Relaxed crystal structures

Re3S4Cl (P-1), relaxed in PBE:
{"group": "P-1", "cell": {"a": 6.485, "b": 6.443, "c": 9.5, "alpha": 104.94, "beta": 99.86, "gamma": 86.24}, "sites": [["Re", "2i", 0.2621, 0.8932, 0.9658], ["Re", "2i", 0.0454, 0.2403, 0.9381], ["Re", "2i", 0.1155, 0.1354, 0.1953], ["Cl", "2i", 0.2599, 0.3035, 0.4376], ["S", "2i", 0.8208, 0.0018, 0.2646], ["S", "2i", 0.3022, 0.8033, 0.2002], ["S", "2i", 0.8949, 0.4466, 0.1624], ["S", "2i", 0.3861, 0.261, 0.0902]]}

ReSCl (C2/m), relaxed in PBE:
{"group": "C2/m", "cell": {"a": 17.083, "b": 10.219, "c": 6.49, "beta": 100.16}, "sites": [["Re", "4i", 0.9604, 0, 0.2429], ["Re", "8j", 0.0715, 0.1315, 0.1099], ["Cl", "8j", 0.1652, 0.2903, 0.2396], ["S", "4i", 0.0978, 0, 0.4267], ["Cl", "4i", 0.1764, 0, 0.9619], ["S", "8j", 0.9635, 0.2357, 0.2246]]}

Re3S3I2Cl (P-1), relaxed in PBE:
{"group": "P-1", "cell": {"a": 10.959, "b": 10.003, "c": 6.538, "alpha": 97.23, "beta": 90.42, "gamma": 57.37}, "sites": [["Re", "2i", 0.9555, 0.9696, 0.2525], ["Re", "2i", 0.9551, 0.2042, 0.1189], ["Re", "2i", 0.1949, 0.9021, 0.065], ["Cl", "2i", 0.8982, 0.459, 0.2702], ["I", "2i", 0.4774, 0.7502, 0.1626], ["I", "2i", 0.2112, 0.1449, 0.9154], ["S", "2i", 0.1004, 0.071, 0.398], ["S", "2i", 0.7446, 0.24, 0.2798], ["S", "2i", 0.171, 0.7026, 0.1839]]}

Re3S3I2Cl (P-1), relaxed in PBE:
{"group": "P-1", "cell": {"a": 11.911, "b": 11.68, "c": 6.476, "alpha": 96.68, "beta": 90.68, "gamma": 50.49}, "sites": [["Re", "2i", 0.9553, 0.9839, 0.2581], ["Re", "2i", 0.9646, 0.1764, 0.1134], ["Re", "2i", 0.1968, 0.8815, 0.0565], ["I", "2i", 0.9232, 0.4261, 0.268], ["I", "2i", 0.4806, 0.7175, 0.1304], ["Cl", "2i", 0.199, 0.0714, 0.8988], ["S", "2i", 0.1104, 0.0395, 0.3916], ["S", "2i", 0.7511, 0.2489, 0.2883], ["S", "2i", 0.1665, 0.7213, 0.1865]]}

Hg3AsS4Cl (P63mc), relaxed in PBE:
{"group": "P6_3mc", "cell": {"a": 7.56, "c": 9.98}, "sites": [["Hg", "6c", 0.4982, 0.5018, 0.5], ["S", "2b", "1/3", "2/3", 0.6231], ["S", "6c", 0.8502, 0.1498, 0.3862], ["As", "2a", 0, 0, 0.507], ["Cl", "2b", "1/3", "2/3", 0.1902]]}

OsRe2S4Cl2 (C2/m), relaxed in PBE:
{"group": "C2/m", "cell": {"a": 16.907, "b": 10.306, "c": 6.487, "beta": 100.24}, "sites": [["Os", "4i", 0.9594, 0, 0.2445], ["Re", "8j", 0.073, 0.1289, 0.107], ["Cl", "8j", 0.1637, 0.291, 0.2414], ["S", "4i", 0.1004, 0, 0.4272], ["S", "4i", 0.171, 0, 0.9664], ["S", "8j", 0.9609, 0.2314, 0.2279]]}

Os2ReS4Cl3 (I4/m), relaxed in PBE:
{"group": "I4/m", "cell": {"a": 10.383, "c": 12.054}, "sites": [["Os", "8h", 0.1617, 0.0731, 0], ["Re", "4e", 0, 0, 0.1529], ["S", "16i", 0.0821, 0.2174, 0.1391], ["Cl", "8h", 0.3669, 0.1661, 0], ["Cl", "4e", 0, 0, 0.3451]]}

Re3Te2S2Cl (P-1), relaxed in PBE:
{"group": "P-1", "cell": {"a": 7.058, "b": 6.898, "c": 9.678, "alpha": 110.08, "beta": 104.72, "gamma": 85.3}, "sites": [["Re", "2i", 0.2382, 0.8937, 0.9625], ["Re", "2i", 0.0349, 0.2252, 0.9418], ["Re", "2i", 0.1307, 0.14, 0.2044], ["Cl", "2i", 0.2892, 0.2956, 0.4632], ["S", "2i", 0.8638, 0.0243, 0.2678], ["S", "2i", 0.3003, 0.8239, 0.1968], ["Te", "2i", 0.9173, 0.4917, 0.203], ["Te", "2i", 0.4114, 0.289, 0.1145]]}

Re3S3ICl2 (P-1), relaxed in PBE:
{"group": "P-1", "cell": {"a": 10.53, "b": 9.951, "c": 6.544, "alpha": 100.24, "beta": 86.55, "gamma": 56.94}, "sites": [["Re", "2i", 0.9582, 0.9645, 0.2529], ["Re", "2i", 0.9367, 0.2142, 0.1441], ["Re", "2i", 0.2048, 0.9088, 0.0367], ["Cl", "2i", 0.8554, 0.4824, 0.3262], ["Cl", "2i", 0.4614, 0.7912, 0.0842], ["I", "2i", 0.1988, 0.1694, 0.9103], ["S", "2i", 0.0944, 0.0825, 0.3963], ["S", "2i", 0.722, 0.2381, 0.3284], ["S", "2i", 0.1987, 0.6948, 0.1371]]}

Os2ReS4Cl3 (Cm), relaxed in PBE:
{"group": "Cm", "cell": {"a": 12.878, "b": 15.587, "c": 9.102, "beta": 134.92}, "sites": [["Re", "2a", 0.0731, 0, 0.9114], ["Re", "2a", 0.1583, 0, 0.2698], ["Os", "2a", 0.8845, 0, 0.0811], ["Os", "2a", 0.7998, 0, 0.7248], ["Os", "4b", -0.0223, 0.1183, -0.0041], ["Cl", "2a", 0.198, 0, 0.8128], ["Cl", "2a", 0.3871, 0, 0.6126], ["Cl", "2a", 0.7694, 0, 0.1955], ["Cl", "2a", 0.5759, 0, 0.3761], ["Cl", "4b", -0.0144, 0.2683, 0.0011], ["S", "4b", 0.2288, 0.1102, 0.1682], ["S", "4b", 0.0554, 0.1092, 0.3246], ["S", "4b", 0.7278, 0.1089, 0.8245], ["S", "4b", 0.899, 0.1093, 0.6667]]}
